Relaxed structures: P42/mnm TiO2(110) on Pnma MoO3(100)

3 cells of TiO2(110) on 4 of MoO3(100), with [1-1-1] along [010]; the film is strained by +3.5% and −3.4% in the plane and +0.5% along its normal. The learned potential PET-MAD placed the film on the substrate, for up to three pairs of terminations. DFT then relaxed up to 6 Å on each side of the interface, with the rest of the substrate held and the rest of the film rigid, and the same atoms of each slab alone.

The interface (24 Mo, 144 O and 36 Ti atoms), relaxed in r2SCAN+rVV10:
204
Lattice="-7.3737 0 0 -3.6869 -7.8029 0 0 0 53.76" pbc="T T F"
O -10.141 -7.691 6.501
O -6.455 -7.691 6.501
O -6.455 -3.789 6.501
O -2.768 -3.789 6.501
Mo -10.141 -7.521 8.158
Mo -6.454 -7.521 8.158
Mo -6.454 -3.619 8.158
Mo -2.768 -3.619 8.158
O -6.456 -5.787 8.374
O -2.769 -5.787 8.374
O -6.456 -1.886 8.374
O -2.769 -1.886 8.374
O -8.299 -3.917 8.698
O -4.612 -3.917 8.698
O -4.612 -0.015 8.698
O -0.925 -0.015 8.698
O -10.143 -7.801 10.536
O -6.456 -7.801 10.536
O -6.456 -3.9 10.536
O -2.769 -3.9 10.536
O -8.3 -5.923 10.835
O -4.614 -5.923 10.835
O -8.3 -2.022 10.835
O -4.614 -2.022 10.835
Mo -8.297 -4.194 11.063
Mo -4.61 -4.194 11.063
Mo -4.61 -0.292 11.063
Mo -0.923 -0.292 11.063
O -8.296 -4.035 12.728
O -4.609 -4.035 12.728
O -4.609 -0.134 12.728
O -0.922 -0.134 12.728
O -10.139 -5.986 13.323
O -6.452 -5.986 13.323
O -6.452 -2.085 13.323
O -2.765 -2.085 13.323
Mo -10.139 -6.152 14.989
Mo -6.452 -6.152 14.989
Mo -6.452 -2.25 14.989
Mo -2.765 -2.25 14.989
O -6.452 -3.984 15.211
O -2.765 -3.984 15.211
O -6.452 -0.082 15.211
O -2.765 -0.082 15.211
O -8.296 -5.853 15.519
O -4.609 -5.853 15.519
O -4.609 -1.951 15.519
O -0.922 -1.951 15.519
O -6.452 -5.852 17.34
O -2.765 -5.852 17.34
O -6.452 -1.95 17.34
O -2.765 -1.95 17.34
O -8.296 -7.721 17.648
O -4.609 -7.721 17.648
O -8.296 -3.819 17.648
O -4.609 -3.819 17.648
Mo -8.296 -5.553 17.87
Mo -4.609 -5.553 17.87
Mo -4.609 -1.651 17.87
Mo -0.922 -1.651 17.87
O -8.296 -5.718 19.536
O -4.609 -5.718 19.536
O -4.609 -1.817 19.536
O -0.922 -1.817 19.536
O -10.139 -7.669 20.131
O -6.452 -7.669 20.131
O -6.452 -3.767 20.131
O -2.765 -3.767 20.131
Mo -10.126 -7.503 21.795
Mo -6.445 -7.503 21.793
Mo -6.46 -3.606 21.792
Mo -2.776 -3.598 21.795
O -6.452 -5.774 22.034
O -2.76 -5.774 22.013
O -6.459 -1.877 22.019
O -2.764 -1.868 22.025
O -4.606 -7.799 22.332
O -8.301 -3.901 22.323
O -4.624 -3.899 22.325
O -4.592 -0.003 22.317
O -2.791 -3.902 24.094
O -6.425 -0.002 24.094
O -6.443 -7.798 24.22
O -6.465 -3.898 24.219
O -8.304 -5.944 24.451
O -4.604 -5.918 24.474
O -8.298 -2.037 24.476
O -4.601 -2.022 24.473
Mo -8.343 -4.205 24.671
Mo -4.625 -4.189 24.701
Mo -4.595 -0.289 24.707
Mo -0.878 -0.299 24.667
O -8.558 -4.062 26.31
O -0.665 -0.101 26.302
O -4.516 -4.009 26.363
O -4.702 -0.145 26.372
O -7.024 -4.691 28.349
O -8.294 -2.098 28.337
O -5.88 -7.312 28.35
O -2.239 -4.194 29.439
Ti -7.691 -3.404 29.437
O -5.747 -2.604 29.446
Ti -1.515 -0.789 29.439
O -6.973 -0.004 29.433
O -8.382 -6.782 29.466
Ti -6.46 -6.004 29.455
O -4.517 -5.221 29.459
O -3.467 -1.594 29.454
Ti -4.008 -3.404 29.75
Ti -10.142 -5.999 29.767
Ti -5.203 -0.795 29.752
O -5.828 -7.305 30.903
O -7.081 -4.701 30.901
O -8.299 -2.102 30.892
O -10.15 -6.006 31.59
O -4.007 -3.407 31.58
O -5.233 -0.803 31.581
Ti -5.958 -7.323 32.772
Ti -7.191 -4.722 32.772
Ti -1.044 -2.121 32.765
Ti -9.687 -7.371 32.941
O -7.664 -6.548 32.864
O -5.244 -5.474 32.878
Ti -3.545 -4.768 32.941
O -8.895 -3.944 32.866
O -6.472 -2.874 32.876
Ti -4.773 -2.168 32.935
O -2.748 -1.346 32.862
O -0.326 -0.276 32.879
O -10.146 -6.003 34.146
O -4.001 -3.402 34.146
O -5.23 -0.801 34.146
O -5.844 -7.303 34.856
O -7.073 -4.702 34.856
O -8.302 -2.101 34.856
O -8.341 -6.776 36.131
Ti -10.146 -6.003 36.132
Ti -6.458 -6.003 36.132
O -4.577 -5.231 36.132
O -2.196 -4.175 36.131
Ti -7.687 -3.402 36.132
Ti -4.001 -3.403 36.132
O -5.806 -2.63 36.132
O -3.425 -1.574 36.131
Ti -5.23 -0.802 36.132
Ti -1.543 -0.801 36.132
O -7.035 -0.029 36.132
O -5.845 -7.303 37.407
O -7.074 -4.702 37.407
O -8.303 -2.101 37.407
O -10.145 -6.003 38.117
O -4 -3.402 38.117
O -5.23 -0.801 38.117
Ti -9.531 -7.303 39.393
Ti -5.845 -7.304 39.392
O -7.649 -6.531 39.393
O -5.269 -5.476 39.392
Ti -7.074 -4.703 39.392
Ti -3.386 -4.702 39.393
O -8.878 -3.93 39.393
O -6.498 -2.875 39.392
Ti -8.303 -2.102 39.392
Ti -4.615 -2.101 39.393
O -2.733 -1.329 39.393
O -0.353 -0.274 39.392
O -10.146 -6.003 40.667
O -4.001 -3.402 40.667
O -5.23 -0.801 40.667
O -5.844 -7.303 41.377
O -7.073 -4.702 41.377
O -8.302 -2.101 41.377
Ti -6.293 -5.927 42.573
Ti -7.522 -3.326 42.573
Ti -1.377 -0.725 42.573
O -8.321 -6.754 42.669
O -4.596 -5.228 42.651
O -2.177 -4.153 42.669
O -5.825 -2.627 42.651
O -3.406 -1.552 42.669
O -7.054 -0.026 42.651
Ti -10.03 -5.972 42.77
Ti -3.885 -3.371 42.77
Ti -5.114 -0.77 42.77
O -5.834 -7.3 43.922
O -7.063 -4.699 43.922
O -8.292 -2.098 43.922
O -10.156 -6.007 44.638
O -4.011 -3.406 44.638
O -5.24 -0.805 44.638
Ti -5.86 -7.309 45.739
Ti -7.089 -4.708 45.739
Ti -8.318 -2.107 45.739
Ti -9.555 -7.323 46.101
O -7.6 -6.522 46.053
O -5.324 -5.501 46.068
Ti -3.41 -4.722 46.101
O -8.829 -3.921 46.053
O -6.553 -2.9 46.068
Ti -4.639 -2.121 46.101
O -2.685 -1.32 46.053
O -0.408 -0.299 46.068
O -10.145 -6.007 47.197
O -4 -3.406 47.197
O -5.229 -0.805 47.197

The strained slab of P42/mnm TiO2(110) alone (72 O and 36 Ti atoms), relaxed in r2SCAN+rVV10:
108
Lattice="-7.3737 0 0 -3.6869 -7.8029 0 0 0 32" pbc="T T F"
O -5.834 -7.306 6.57
O -7.063 -4.705 6.57
O -8.292 -2.104 6.57
O -8.383 -6.797 7.692
Ti -6.447 -6.004 7.667
O -4.514 -5.214 7.686
O -2.238 -4.196 7.692
Ti -7.675 -3.403 7.667
O -5.743 -2.613 7.686
O -3.467 -1.595 7.692
Ti -1.531 -0.802 7.667
O -6.972 -0.012 7.686
Ti -10.135 -6.004 8.005
Ti -3.99 -3.404 8.005
Ti -5.219 -0.803 8.005
O -5.839 -7.308 9.13
O -7.068 -4.707 9.13
O -8.297 -2.106 9.13
O -10.149 -6.01 9.828
O -4.005 -3.409 9.828
O -5.233 -0.808 9.828
Ti -5.96 -7.331 10.999
Ti -7.188 -4.729 10.999
Ti -1.042 -2.128 10.999
O -7.665 -6.553 11.098
O -5.243 -5.481 11.114
O -8.893 -3.951 11.098
O -6.472 -2.879 11.114
O -2.749 -1.351 11.098
O -0.327 -0.279 11.114
Ti -9.689 -7.377 11.182
Ti -3.546 -4.777 11.181
Ti -4.773 -2.175 11.182
O -10.144 -6.007 12.384
O -3.999 -3.406 12.384
O -5.228 -0.805 12.384
O -5.842 -7.307 13.094
O -7.071 -4.706 13.094
O -8.3 -2.105 13.094
O -8.339 -6.78 14.37
Ti -10.144 -6.007 14.37
Ti -6.457 -6.007 14.37
O -4.575 -5.235 14.371
O -2.195 -4.179 14.37
Ti -7.686 -3.406 14.37
Ti -3.999 -3.406 14.37
O -5.804 -2.634 14.371
O -3.423 -1.578 14.37
Ti -5.229 -0.805 14.37
Ti -1.541 -0.805 14.37
O -7.033 -0.033 14.371
O -5.843 -7.307 15.645
O -7.072 -4.706 15.645
O -8.301 -2.105 15.645
O -10.144 -6.007 16.355
O -3.999 -3.406 16.355
O -5.228 -0.805 16.355
Ti -9.529 -7.307 17.631
Ti -5.843 -7.308 17.631
O -7.648 -6.535 17.631
O -5.267 -5.479 17.63
Ti -7.072 -4.707 17.631
Ti -3.384 -4.706 17.631
O -8.877 -3.934 17.631
O -6.496 -2.879 17.63
Ti -8.301 -2.106 17.631
Ti -4.613 -2.105 17.631
O -2.732 -1.333 17.631
O -0.351 -0.278 17.63
O -10.144 -6.007 18.905
O -3.999 -3.406 18.905
O -5.228 -0.805 18.905
O -5.842 -7.307 19.616
O -7.071 -4.706 19.616
O -8.3 -2.105 19.616
Ti -6.291 -5.931 20.811
Ti -7.52 -3.33 20.811
Ti -1.375 -0.729 20.811
O -8.32 -6.758 20.908
O -4.595 -5.232 20.889
O -2.175 -4.157 20.908
O -5.824 -2.631 20.889
O -3.404 -1.556 20.908
O -7.053 -0.03 20.889
Ti -10.028 -5.976 21.008
Ti -3.884 -3.375 21.008
Ti -5.113 -0.774 21.008
O -5.833 -7.304 22.16
O -7.062 -4.703 22.16
O -8.29 -2.102 22.16
O -10.154 -6.011 22.876
O -4.009 -3.41 22.876
O -5.238 -0.809 22.876
Ti -5.859 -7.313 23.977
Ti -7.088 -4.712 23.977
Ti -8.316 -2.111 23.977
Ti -9.553 -7.327 24.339
O -7.599 -6.526 24.292
O -5.322 -5.505 24.306
Ti -3.409 -4.726 24.339
O -8.828 -3.925 24.292
O -6.551 -2.904 24.306
Ti -4.638 -2.125 24.339
O -2.683 -1.324 24.292
O -0.406 -0.303 24.306
O -10.143 -6.011 25.436
O -3.998 -3.41 25.436
O -5.227 -0.809 25.436
